Relaxed structures from a DFT study of CH3CC adsorbed on Al/Ni-terminated NiAl(110) precovered with 12.8 Al per nm²

They can include metastable forms and reference structures, such as a clean host or a free molecule. Learned potentials proposed many of the starting structures, and made any amorphous part.

A slab (Al44C3H3Ni32), relaxed in rev-vdW-DF2 with the first 32 atoms held:
82
Lattice="9.9787 0 0 -3.3262 9.408 0 0 0 25" pbc="T T F"
Ni 0 0 6
Al 2.495 0 6
Ni 4.989 0 6
Al 7.484 0 6
Al -0.832 2.352 6
Ni 1.663 2.352 6
Al 4.158 2.352 6
Ni 6.652 2.352 6
Ni -1.663 4.704 6
Al 0.832 4.704 6
Ni 3.326 4.704 6
Al 5.821 4.704 6
Al -2.495 7.056 6
Ni 0 7.056 6
Al 2.495 7.056 6
Ni 4.989 7.056 6
Al 0.832 1.176 8.037
Ni 3.326 1.176 8.037
Al 5.821 1.176 8.037
Ni 8.316 1.176 8.037
Ni 0 3.528 8.037
Al 2.495 3.528 8.037
Ni 4.989 3.528 8.037
Al 7.484 3.528 8.037
Al -0.832 5.88 8.037
Ni 1.663 5.88 8.037
Al 4.158 5.88 8.037
Ni 6.653 5.88 8.037
Ni -1.663 8.232 8.037
Al 0.832 8.232 8.037
Ni 3.326 8.232 8.037
Al 5.821 8.232 8.037
Al 4.155 2.367 10.041
Ni 6.663 2.359 10.037
Al 0.835 4.724 10.044
Al 5.812 4.697 10.043
Al 2.485 7.062 10.045
Al 4.166 9.407 10.046
Al 2.476 0.001 10.082
Ni 4.976 0.008 10.051
Al 9.147 2.332 10.051
Ni 1.667 2.372 10.094
Ni 3.329 4.706 10.095
Ni 8.306 4.693 10.071
Ni 4.98 7.041 10.087
Al -2.496 7.067 10.076
Ni -0.014 7.071 10.07
Ni 6.644 9.405 10.102
Al 5.861 1.198 12.018
Ni -0.006 3.547 12.011
Ni 1.589 5.96 12.023
Ni 3.306 8.25 12.049
Ni 8.379 1.096 12.102
Al 0.855 1.193 12.123
Ni 3.347 1.241 12.082
Al 7.486 3.46 12.107
Ni 4.955 3.556 12.062
Ni 6.611 5.833 12.062
Al -0.874 5.872 12.109
Al 5.803 8.183 12.125
Al 0.822 8.288 12.119
Al 2.477 3.567 12.187
Al 4.108 5.891 12.169
Ni -1.659 8.219 12.165
Al 7.157 0.084 14.139
Al 4.386 2.096 14.082
Al -0.775 2.53 14.075
Al 0.764 4.648 14.092
Al 5.99 4.627 14.054
Al 2.568 7.162 14.137
Al 2.501 0.203 14.175
Al 7.319 6.936 14.176
Al 9.842 0.011 14.559
Al -0.057 7.112 14.598
Al 3.232 4.745 14.805
C 4.704 3.569 15.406
Al 7.071 2.316 15.476
C 5.868 3.724 16.174
H 5.389 5.633 17.095
C 6.034 4.751 17.26
H 7.076 5.085 17.367
H 5.732 4.295 18.22

A slab (Al44C3H3Ni32), relaxed in rev-vdW-DF2 with the first 32 atoms held:
82
Lattice="9.9787 0 0 -3.3262 9.408 0 0 0 25" pbc="T T F"
Ni 0 0 6
Al 2.495 0 6
Ni 4.989 0 6
Al 7.484 0 6
Al -0.832 2.352 6
Ni 1.663 2.352 6
Al 4.158 2.352 6
Ni 6.652 2.352 6
Ni -1.663 4.704 6
Al 0.832 4.704 6
Ni 3.326 4.704 6
Al 5.821 4.704 6
Al -2.495 7.056 6
Ni 0 7.056 6
Al 2.495 7.056 6
Ni 4.989 7.056 6
Al 0.832 1.176 8.037
Ni 3.326 1.176 8.037
Al 5.821 1.176 8.037
Ni 8.316 1.176 8.037
Ni 0 3.528 8.037
Al 2.495 3.528 8.037
Ni 4.989 3.528 8.037
Al 7.484 3.528 8.037
Al -0.832 5.88 8.037
Ni 1.663 5.88 8.037
Al 4.158 5.88 8.037
Ni 6.653 5.88 8.037
Ni -1.663 8.232 8.037
Al 0.832 8.232 8.037
Ni 3.326 8.232 8.037
Al 5.821 8.232 8.037
Al 9.134 2.345 10.021
Al 4.158 9.398 10.022
Ni 0.009 0.025 10.12
Ni 1.65 2.328 10.095
Ni 6.637 2.336 10.057
Al 4.158 2.353 10.06
Ni -1.645 4.723 10.068
Al 0.858 4.723 10.06
Ni 3.335 4.701 10.067
Al 5.821 4.699 10.054
Al 2.495 7.036 10.078
Al -2.48 7.082 10.053
Ni 0.013 7.061 10.06
Ni 5.003 7.058 10.076
Al -0.843 9.389 10.064
Ni 1.661 9.389 10.075
Ni 3.312 1.132 12.042
Ni 8.275 1.17 11.995
Ni -0.061 3.531 11.979
Ni 6.692 5.907 12.034
Ni 3.357 8.259 12.046
Al 5.795 1.188 12.116
Al 2.498 3.513 12.081
Ni 4.991 3.539 12.107
Al 7.451 3.549 12.059
Al -0.804 5.871 12.114
Al 4.185 5.891 12.109
Ni -1.65 8.242 12.139
Al 0.856 8.213 12.128
Al 5.838 8.238 12.138
Ni 1.693 5.865 12.195
Al 0.826 1.218 12.298
Al 8.979 2.346 13.983
Al 7.359 0.015 14.111
Al 4.053 2.214 14.114
Al 0.77 4.353 14.121
Al 5.951 4.816 14.098
Al 2.492 0.085 14.162
Al 7.541 6.881 14.152
Al 2.664 7.209 14.159
C 0.844 1.362 14.584
Al 3.372 4.71 14.58
Al 0.134 6.962 14.654
Al 6.521 2.397 14.879
Al 6.473 9.055 14.93
C 0.616 2.598 15.256
C 0.644 2.676 16.763
H 1.687 2.572 17.115
H 0.25 3.631 17.142
H 0.068 1.85 17.219

A slab (Al44C3H3Ni32), relaxed in rev-vdW-DF2 with the first 32 atoms held:
82
Lattice="9.9787 0 0 -3.3262 9.408 0 0 0 25" pbc="T T F"
Ni 0 0 6
Al 2.495 0 6
Ni 4.989 0 6
Al 7.484 0 6
Al -0.832 2.352 6
Ni 1.663 2.352 6
Al 4.158 2.352 6
Ni 6.652 2.352 6
Ni -1.663 4.704 6
Al 0.832 4.704 6
Ni 3.326 4.704 6
Al 5.821 4.704 6
Al -2.495 7.056 6
Ni 0 7.056 6
Al 2.495 7.056 6
Ni 4.989 7.056 6
Al 0.832 1.176 8.037
Ni 3.326 1.176 8.037
Al 5.821 1.176 8.037
Ni 8.316 1.176 8.037
Ni 0 3.528 8.037
Al 2.495 3.528 8.037
Ni 4.989 3.528 8.037
Al 7.484 3.528 8.037
Al -0.832 5.88 8.037
Ni 1.663 5.88 8.037
Al 4.158 5.88 8.037
Ni 6.653 5.88 8.037
Ni -1.663 8.232 8.037
Al 0.832 8.232 8.037
Ni 3.326 8.232 8.037
Al 5.821 8.232 8.037
Ni 6.678 2.328 10.031
Al 0.822 4.729 10.029
Ni 3.29 4.719 10.01
Al 2.481 7.08 10.03
Al 2.503 0.023 10.066
Ni 4.99 0.043 10.074
Al 9.149 2.327 10.067
Ni 1.697 2.381 10.072
Al 4.183 2.395 10.13
Al 5.799 4.656 10.11
Ni 8.283 4.677 10.064
Ni 4.982 7.026 10.063
Al 7.471 7.04 10.058
Ni -0.004 7.079 10.066
Al 4.171 9.396 10.07
Ni 6.654 9.394 10.071
Ni 0.034 3.575 11.989
Al 4.142 5.795 12.028
Ni 1.631 5.959 12.015
Ni -1.687 8.24 12.027
Ni 8.33 1.093 12.138
Al 0.818 1.198 12.077
Al 5.847 1.213 12.077
Al 2.521 3.538 12.118
Al 7.494 3.524 12.101
Al -0.845 5.897 12.08
Ni 6.636 5.856 12.12
Ni 3.306 8.186 12.056
Al 5.791 8.189 12.122
Al 0.832 8.268 12.136
Ni 3.322 1.189 12.156
Ni 4.979 3.468 12.873
Al 2.269 0.023 14.112
Al -0.54 2.507 14.114
Al 0.737 4.757 14.05
Al -2.344 7.027 14.132
Al 2.807 6.844 14.167
Al 3.715 9.324 14.219
Al 5.589 5.513 14.337
Al 4.366 1.487 14.381
Al 6.933 2.554 14.592
Al 6.314 9.378 14.645
Al 3.214 4.187 14.676
Al 0.248 7.213 14.772
C 5.313 3.656 14.979
C 4.315 2.947 15.782
C 4.458 2.774 17.269
H 5.374 2.201 17.511
H 3.599 2.235 17.695
H 4.547 3.749 17.779

A slab (Al44C3H3Ni32), relaxed in rev-vdW-DF2 with the first 32 atoms held:
82
Lattice="9.9787 0 0 -3.3262 9.408 0 0 0 25" pbc="T T F"
Ni 0 0 6
Al 2.495 0 6
Ni 4.989 0 6
Al 7.484 0 6
Al -0.832 2.352 6
Ni 1.663 2.352 6
Al 4.158 2.352 6
Ni 6.652 2.352 6
Ni -1.663 4.704 6
Al 0.832 4.704 6
Ni 3.326 4.704 6
Al 5.821 4.704 6
Al -2.495 7.056 6
Ni 0 7.056 6
Al 2.495 7.056 6
Ni 4.989 7.056 6
Al 0.832 1.176 8.037
Ni 3.326 1.176 8.037
Al 5.821 1.176 8.037
Ni 8.316 1.176 8.037
Ni 0 3.528 8.037
Al 2.495 3.528 8.037
Ni 4.989 3.528 8.037
Al 7.484 3.528 8.037
Al -0.832 5.88 8.037
Ni 1.663 5.88 8.037
Al 4.158 5.88 8.037
Ni 6.653 5.88 8.037
Ni -1.663 8.232 8.037
Al 0.832 8.232 8.037
Ni 3.326 8.232 8.037
Al 5.821 8.232 8.037
Al 2.49 0.001 10.032
Ni 6.676 2.341 10.031
Al -0.823 2.358 10.026
Ni 1.673 2.366 10.039
Ni 3.338 4.709 10.02
Ni -0.032 7.07 10.028
Al 4.155 9.395 10.048
Al 4.191 2.378 10.092
Ni -1.657 4.714 10.093
Al 0.851 4.746 10.096
Al 5.809 4.673 10.112
Al 2.466 7.029 10.113
Ni 4.97 7.035 10.058
Al 7.467 7.051 10.055
Ni 1.67 9.401 10.098
Ni 6.647 9.404 10.058
Ni 3.308 1.129 12.022
Ni 8.33 1.196 11.985
Ni -0.026 3.498 12.029
Al 2.473 3.497 12.018
Ni -1.663 8.235 12.015
Al 0.833 1.169 12.127
Al 5.8 1.229 12.11
Al 7.457 3.539 12.111
Al -0.781 5.871 12.123
Al 4.161 5.899 12.083
Ni 6.66 5.909 12.108
Al 0.841 8.199 12.102
Al 5.825 8.24 12.14
Ni 3.347 8.267 12.1
Ni 4.964 3.6 12.476
Ni 1.725 5.88 12.585
Al 7.479 0.116 14.053
Al 9.09 2.363 14.1
Al -2.41 7.045 14.107
Al -0.782 9.352 14.109
Al 3.998 2.038 14.208
Al 0.599 4.41 14.257
Al 3.2 4.495 14.341
Al 5.934 5.033 14.302
Al 2.765 7.321 14.266
Al 0.179 6.935 14.63
Al 6.495 2.503 14.666
Al 0.018 -0.001 14.767
C 4.337 5.832 15.284
C 3.898 6.896 15.921
C 4.183 7.574 17.21
H 3.999 8.656 17.164
H 5.225 7.385 17.522
H 3.521 7.155 17.986

A slab (Al44C3H3Ni32), relaxed in rev-vdW-DF2 with the first 32 atoms held:
82
Lattice="9.9787 0 0 -3.3262 9.408 0 0 0 25" pbc="T T F"
Ni 0 0 6
Al 2.495 0 6
Ni 4.989 0 6
Al 7.484 0 6
Al -0.832 2.352 6
Ni 1.663 2.352 6
Al 4.158 2.352 6
Ni 6.652 2.352 6
Ni -1.663 4.704 6
Al 0.832 4.704 6
Ni 3.326 4.704 6
Al 5.821 4.704 6
Al -2.495 7.056 6
Ni 0 7.056 6
Al 2.495 7.056 6
Ni 4.989 7.056 6
Al 0.832 1.176 8.037
Ni 3.326 1.176 8.037
Al 5.821 1.176 8.037
Ni 8.316 1.176 8.037
Ni 0 3.528 8.037
Al 2.495 3.528 8.037
Ni 4.989 3.528 8.037
Al 7.484 3.528 8.037
Al -0.832 5.88 8.037
Ni 1.663 5.88 8.037
Al 4.158 5.88 8.037
Ni 6.653 5.88 8.037
Ni -1.663 8.232 8.037
Al 0.832 8.232 8.037
Ni 3.326 8.232 8.037
Al 5.821 8.232 8.037
Al -0.82 2.339 10.026
Ni 3.321 4.717 10.03
Al -0.836 9.403 10.033
Al 4.157 9.391 10.023
Ni 4.981 0.006 10.06
Ni 6.676 2.347 10.057
Ni 1.695 2.372 10.063
Al 4.192 2.391 10.097
Al 0.854 4.737 10.084
Al 5.813 4.671 10.123
Ni 8.318 4.693 10.079
Al 2.474 7.042 10.091
Ni 4.984 7.026 10.072
Al 7.478 7.038 10.055
Ni -0.012 7.063 10.054
Ni 6.653 9.393 10.056
Ni 3.312 1.137 12.018
Ni 8.329 1.125 11.97
Ni -0.001 3.489 11.997
Ni -1.666 8.233 12.016
Al 0.838 1.169 12.117
Al 5.799 1.196 12.083
Al 2.518 3.512 12.095
Al 7.501 3.533 12.138
Al -0.784 5.868 12.111
Al 4.152 5.877 12.074
Ni 6.689 5.893 12.128
Al 0.864 8.216 12.12
Al 5.831 8.221 12.133
Ni 3.363 8.272 12.06
Ni 1.705 5.879 12.315
Ni 5.073 3.582 12.538
Al 7.418 0.089 14.13
Al 9.117 2.342 14.05
Al -2.347 7.053 14.105
Al -0.774 9.367 14.095
Al 3.929 2.117 14.189
Al 0.629 4.438 14.161
Al 2.799 7.245 14.211
Al 5.76 5.236 14.29
Al 6.502 2.555 14.537
Al 3.202 4.648 14.528
Al 0.26 6.958 14.666
Al 6.65 9.388 14.74
C 6.454 4.22 15.857
C 6.91 3.779 16.919
H 8.422 2.654 17.84
C 7.521 3.232 18.109
H 6.831 2.57 18.655
H 7.834 4.042 18.787
